Relaxed structures: Ti3NbGa2N2

In Ti3NbGa2N2, every Ti atom was replaced by Zr, Sn or Hf. Each began in the structure of Ti3NbGa2N2, and the atoms and the lattice relaxed within its symmetry.

Ti3NbGa2N2 (P3m1), relaxed in BEEF-vdW (VASP):
{"group": "P3m1", "cell": {"a": 3.032, "c": 13.504}, "sites": [["Ga", "1a", 0, 0, 0.6556], ["Ga", "1b", "1/3", "2/3", 0.1623], ["N", "1c", "2/3", "1/3", 0.4088], ["N", "1c", "2/3", "1/3", 0.9196], ["Nb", "1b", "1/3", "2/3", 0.8217], ["Ti", "1a", 0, 0, 0.0011], ["Ti", "1a", 0, 0, 0.3236], ["Ti", "1b", "1/3", "2/3", 0.4947]]}

Ti3NbGa2N2 (P3m1), relaxed in HISS (our DFT code):
{"group": "P3m1", "cell": {"a": 2.979, "c": 13.395}, "sites": [["Ga", "1a", 0, 0, 0.6554], ["Ga", "1b", "1/3", "2/3", 0.1622], ["N", "1c", "2/3", "1/3", 0.4083], ["N", "1c", "2/3", "1/3", 0.9213], ["Nb", "1b", "1/3", "2/3", 0.8214], ["Ti", "1a", 0, 0, 0.0015], ["Ti", "1a", 0, 0, 0.3231], ["Ti", "1b", "1/3", "2/3", 0.4942]]}

Ti3NbGa2N2 (P3m1), relaxed in HSE06 (our DFT code):
{"group": "P3m1", "cell": {"a": 2.993, "c": 13.435}, "sites": [["Ga", "1a", 0, 0, 0.6557], ["Ga", "1b", "1/3", "2/3", 0.1621], ["N", "1c", "2/3", "1/3", 0.4086], ["N", "1c", "2/3", "1/3", 0.9204], ["Nb", "1b", "1/3", "2/3", 0.8218], ["Ti", "1a", 0, 0, 0.001], ["Ti", "1a", 0, 0, 0.3236], ["Ti", "1b", "1/3", "2/3", 0.4942]]}

Zr3NbGa2N2 (P3m1), relaxed in PBEsol (our DFT code):
{"group": "P3m1", "cell": {"a": 3.198, "c": 13.779}, "sites": [["Ga", "1a", 0, 0, 0.6674], ["Ga", "1b", "1/3", "2/3", 0.1584], ["N", "1c", "2/3", "1/3", 0.4127], ["N", "1c", "2/3", "1/3", 0.9057], ["Nb", "1b", "1/3", "2/3", 0.8214], ["Zr", "1a", 0, 0, 0.321], ["Zr", "1a", 0, 0, 0.9956], ["Zr", "1b", "1/3", "2/3", 0.5053]]}

Zr3NbGa2N2 (P3m1), relaxed in BEEF-vdW (VASP):
{"group": "P3m1", "cell": {"a": 3.236, "c": 13.964}, "sites": [["Ga", "1a", 0, 0, 0.6673], ["Ga", "1b", "1/3", "2/3", 0.1584], ["N", "1c", "2/3", "1/3", 0.4126], ["N", "1c", "2/3", "1/3", 0.906], ["Nb", "1b", "1/3", "2/3", 0.8214], ["Zr", "1a", 0, 0, 0.3208], ["Zr", "1a", 0, 0, 0.9956], ["Zr", "1b", "1/3", "2/3", 0.5053]]}

Zr3NbGa2N2 (P3m1), relaxed in r2SCAN+SOC (our DFT code):
{"group": "P3m1", "cell": {"a": 3.226, "c": 13.839}, "sites": [["Ga", "1a", 0, 0, 0.6674], ["Ga", "1b", "1/3", "2/3", 0.1584], ["N", "1c", "2/3", "1/3", 0.4126], ["N", "1c", "2/3", "1/3", 0.9061], ["Nb", "1b", "1/3", "2/3", 0.8208], ["Zr", "1a", 0, 0, 0.3204], ["Zr", "1a", 0, 0, 0.996], ["Zr", "1b", "1/3", "2/3", 0.5058]]}

Zr3NbGa2N2 (P3m1), relaxed in HISS (our DFT code):
{"group": "P3m1", "cell": {"a": 3.198, "c": 13.837}, "sites": [["Ga", "1a", 0, 0, 0.6677], ["Ga", "1b", "1/3", "2/3", 0.1583], ["N", "1c", "2/3", "1/3", 0.4126], ["N", "1c", "2/3", "1/3", 0.9066], ["Nb", "1b", "1/3", "2/3", 0.8208], ["Zr", "1a", 0, 0, 0.3206], ["Zr", "1a", 0, 0, 0.9956], ["Zr", "1b", "1/3", "2/3", 0.5053]]}

Zr3NbGa2N2 (P3m1), relaxed in HSE06 (our DFT code):
{"group": "P3m1", "cell": {"a": 3.206, "c": 13.874}, "sites": [["Ga", "1a", 0, 0, 0.6678], ["Ga", "1b", "1/3", "2/3", 0.1582], ["N", "1c", "2/3", "1/3", 0.4126], ["N", "1c", "2/3", "1/3", 0.9062], ["Nb", "1b", "1/3", "2/3", 0.8213], ["Zr", "1a", 0, 0, 0.3211], ["Zr", "1a", 0, 0, 0.9952], ["Zr", "1b", "1/3", "2/3", 0.505]]}

Sn3NbGa2N2 (P3m1), unstable to distortion according to a learned potential, relaxed in PBEsol (our DFT code):
{"group": "P3m1", "cell": {"a": 3.215, "c": 16.599}, "sites": [["Ga", "1a", 0, 0, 0.6602], ["Ga", "1b", "1/3", "2/3", 0.1731], ["N", "1c", "2/3", "1/3", 0.4482], ["N", "1c", "2/3", "1/3", 0.8393], ["Nb", "1b", "1/3", "2/3", 0.7931], ["Sn", "1a", 0, 0, 0.0239], ["Sn", "1a", 0, 0, 0.3312], ["Sn", "1b", "1/3", "2/3", 0.5184]]}

Sn3NbGa2N2 (P3m1), unstable to distortion according to a learned potential, relaxed in BEEF-vdW (VASP):
{"group": "P3m1", "cell": {"a": 3.277, "c": 17.32}, "sites": [["Ga", "1a", 0, 0, 0.6604], ["Ga", "1b", "1/3", "2/3", 0.1724], ["N", "1c", "2/3", "1/3", 0.4548], ["N", "1c", "2/3", "1/3", 0.8333], ["Nb", "1b", "1/3", "2/3", 0.7911], ["Sn", "1a", 0, 0, 0.0251], ["Sn", "1a", 0, 0, 0.3313], ["Sn", "1b", "1/3", "2/3", 0.519]]}

Sn3NbGa2N2 (P3m1), unstable to distortion according to a learned potential, relaxed in r2SCAN+SOC (our DFT code):
{"group": "P3m1", "cell": {"a": 3.241, "c": 17.033}, "sites": [["Ga", "1a", 0, 0, 0.6594], ["Ga", "1b", "1/3", "2/3", 0.1719], ["N", "1c", "2/3", "1/3", 0.4591], ["N", "1c", "2/3", "1/3", 0.8346], ["Nb", "1b", "1/3", "2/3", 0.7915], ["Sn", "1a", 0, 0, 0.0293], ["Sn", "1a", 0, 0, 0.323], ["Sn", "1b", "1/3", "2/3", 0.5187]]}

Sn3NbGa2N2 (P3m1), unstable to distortion according to a learned potential, relaxed in HISS (our DFT code):
{"group": "P3m1", "cell": {"a": 3.224, "c": 17.08}, "sites": [["Ga", "1a", 0, 0, 0.6593], ["Ga", "1b", "1/3", "2/3", 0.1712], ["N", "1c", "2/3", "1/3", 0.4634], ["N", "1c", "2/3", "1/3", 0.8333], ["Nb", "1b", "1/3", "2/3", 0.7925], ["Sn", "1a", 0, 0, 0.0275], ["Sn", "1a", 0, 0, 0.3213], ["Sn", "1b", "1/3", "2/3", 0.5188]]}

Sn3NbGa2N2 (P3m1), unstable to distortion according to a learned potential, relaxed in HSE06 (our DFT code):
{"group": "P3m1", "cell": {"a": 3.23, "c": 17.183}, "sites": [["Ga", "1a", 0, 0, 0.6569], ["Ga", "1b", "1/3", "2/3", 0.1761], ["N", "1c", "2/3", "1/3", 0.4565], ["N", "1c", "2/3", "1/3", 0.8309], ["Nb", "1b", "1/3", "2/3", 0.7891], ["Sn", "1a", 0, 0, 0.0318], ["Sn", "1a", 0, 0, 0.3288], ["Sn", "1b", "1/3", "2/3", 0.5172]]}

Hf3NbGa2N2 (P3m1), relaxed in PBEsol (our DFT code):
{"group": "P3m1", "cell": {"a": 3.16, "c": 13.694}, "sites": [["Ga", "1a", 0, 0, 0.6656], ["Ga", "1b", "1/3", "2/3", 0.1587], ["Hf", "1a", 0, 0, 0.3195], ["Hf", "1a", 0, 0, 0.9974], ["Hf", "1b", "1/3", "2/3", 0.5042], ["N", "1c", "2/3", "1/3", 0.4117], ["N", "1c", "2/3", "1/3", 0.9092], ["Nb", "1b", "1/3", "2/3", 0.8211]]}

Hf3NbGa2N2 (P3m1), relaxed in BEEF-vdW (VASP):
{"group": "P3m1", "cell": {"a": 3.192, "c": 13.883}, "sites": [["Ga", "1a", 0, 0, 0.6655], ["Ga", "1b", "1/3", "2/3", 0.1587], ["Hf", "1a", 0, 0, 0.3194], ["Hf", "1a", 0, 0, 0.9973], ["Hf", "1b", "1/3", "2/3", 0.5039], ["N", "1c", "2/3", "1/3", 0.4115], ["N", "1c", "2/3", "1/3", 0.9101], ["Nb", "1b", "1/3", "2/3", 0.821]]}

Hf3NbGa2N2 (P3m1), relaxed in r2SCAN+SOC (our DFT code):
{"group": "P3m1", "cell": {"a": 3.177, "c": 13.756}, "sites": [["Ga", "1a", 0, 0, 0.6651], ["Ga", "1b", "1/3", "2/3", 0.1588], ["Hf", "1a", 0, 0, 0.3189], ["Hf", "1a", 0, 0, 0.9981], ["Hf", "1b", "1/3", "2/3", 0.5043], ["N", "1c", "2/3", "1/3", 0.4115], ["N", "1c", "2/3", "1/3", 0.9104], ["Nb", "1b", "1/3", "2/3", 0.8202]]}

Hf3NbGa2N2 (P3m1), relaxed in HISS (our DFT code):
{"group": "P3m1", "cell": {"a": 3.163, "c": 13.772}, "sites": [["Ga", "1a", 0, 0, 0.666], ["Ga", "1b", "1/3", "2/3", 0.1585], ["Hf", "1a", 0, 0, 0.3191], ["Hf", "1a", 0, 0, 0.9974], ["Hf", "1b", "1/3", "2/3", 0.5042], ["N", "1c", "2/3", "1/3", 0.4117], ["N", "1c", "2/3", "1/3", 0.91], ["Nb", "1b", "1/3", "2/3", 0.8205]]}

Hf3NbGa2N2 (P3m1), relaxed in HSE06 (our DFT code):
{"group": "P3m1", "cell": {"a": 3.172, "c": 13.818}, "sites": [["Ga", "1a", 0, 0, 0.6663], ["Ga", "1b", "1/3", "2/3", 0.1584], ["Hf", "1a", 0, 0, 0.3195], ["Hf", "1a", 0, 0, 0.997], ["Hf", "1b", "1/3", "2/3", 0.5041], ["N", "1c", "2/3", "1/3", 0.4118], ["N", "1c", "2/3", "1/3", 0.9094], ["Nb", "1b", "1/3", "2/3", 0.8209]]}

Zr3NbGa2N2 (P3m1), held on the lattice of Ti3NbGa2N2, relaxed in r2SCAN (our DFT code):
{"group": "P3m1", "cell": {"a": 3.01, "c": 13.429}, "sites": [["Ga", "1a", 0, 0, 0.6655], ["Ga", "1b", "1/3", "2/3", 0.1594], ["N", "1c", "2/3", "1/3", 0.4122], ["N", "1c", "2/3", "1/3", 0.9065], ["Nb", "1b", "1/3", "2/3", 0.8165], ["Zr", "1a", 0, 0, 0.0023], ["Zr", "1a", 0, 0, 0.317], ["Zr", "1b", "1/3", "2/3", 0.5082]]}

Zr3NbGa2N2 (P3m1), held on the lattice of Ti3NbGa2N2, relaxed in PBEsol (our DFT code):
{"group": "P3m1", "cell": {"a": 2.997, "c": 13.318}, "sites": [["Ga", "1a", 0, 0, 0.6656], ["Ga", "1b", "1/3", "2/3", 0.1592], ["N", "1c", "2/3", "1/3", 0.4123], ["N", "1c", "2/3", "1/3", 0.9063], ["Nb", "1b", "1/3", "2/3", 0.8171], ["Zr", "1a", 0, 0, 0.0016], ["Zr", "1a", 0, 0, 0.3173], ["Zr", "1b", "1/3", "2/3", 0.508]]}

Zr3NbGa2N2 (P3m1), held on the lattice of Ti3NbGa2N2, relaxed in BEEF-vdW (VASP):
{"group": "P3m1", "cell": {"a": 3.032, "c": 13.503}, "sites": [["Ga", "1a", 0, 0, 0.6656], ["Ga", "1b", "1/3", "2/3", 0.1593], ["N", "1c", "2/3", "1/3", 0.4123], ["N", "1c", "2/3", "1/3", 0.9064], ["Nb", "1b", "1/3", "2/3", 0.8172], ["Zr", "1a", 0, 0, 0.0016], ["Zr", "1a", 0, 0, 0.3174], ["Zr", "1b", "1/3", "2/3", 0.5078]]}

Zr3NbGa2N2 (P3m1), held on the lattice of Ti3NbGa2N2, relaxed in r2SCAN+SOC (our DFT code):
{"group": "P3m1", "cell": {"a": 3.01, "c": 13.428}, "sites": [["Ga", "1a", 0, 0, 0.6655], ["Ga", "1b", "1/3", "2/3", 0.1594], ["N", "1c", "2/3", "1/3", 0.4122], ["N", "1c", "2/3", "1/3", 0.9065], ["Nb", "1b", "1/3", "2/3", 0.8165], ["Zr", "1a", 0, 0, 0.0023], ["Zr", "1a", 0, 0, 0.317], ["Zr", "1b", "1/3", "2/3", 0.5082]]}

Zr3NbGa2N2 (P3m1), held on the lattice of Ti3NbGa2N2, relaxed in HISS (our DFT code):
{"group": "P3m1", "cell": {"a": 2.979, "c": 13.394}, "sites": [["Ga", "1a", 0, 0, 0.6657], ["Ga", "1b", "1/3", "2/3", 0.1592], ["N", "1c", "2/3", "1/3", 0.412], ["N", "1c", "2/3", "1/3", 0.9069], ["Nb", "1b", "1/3", "2/3", 0.8173], ["Zr", "1a", 0, 0, 0.0014], ["Zr", "1a", 0, 0, 0.3173], ["Zr", "1b", "1/3", "2/3", 0.5077]]}

Zr3NbGa2N2 (P3m1), held on the lattice of Ti3NbGa2N2, relaxed in HSE06 (our DFT code):
{"group": "P3m1", "cell": {"a": 2.993, "c": 13.43}, "sites": [["Ga", "1a", 0, 0, 0.6658], ["Ga", "1b", "1/3", "2/3", 0.1591], ["N", "1c", "2/3", "1/3", 0.4121], ["N", "1c", "2/3", "1/3", 0.9067], ["Nb", "1b", "1/3", "2/3", 0.8177], ["Zr", "1a", 0, 0, 0.0009], ["Zr", "1a", 0, 0, 0.3177], ["Zr", "1b", "1/3", "2/3", 0.5074]]}
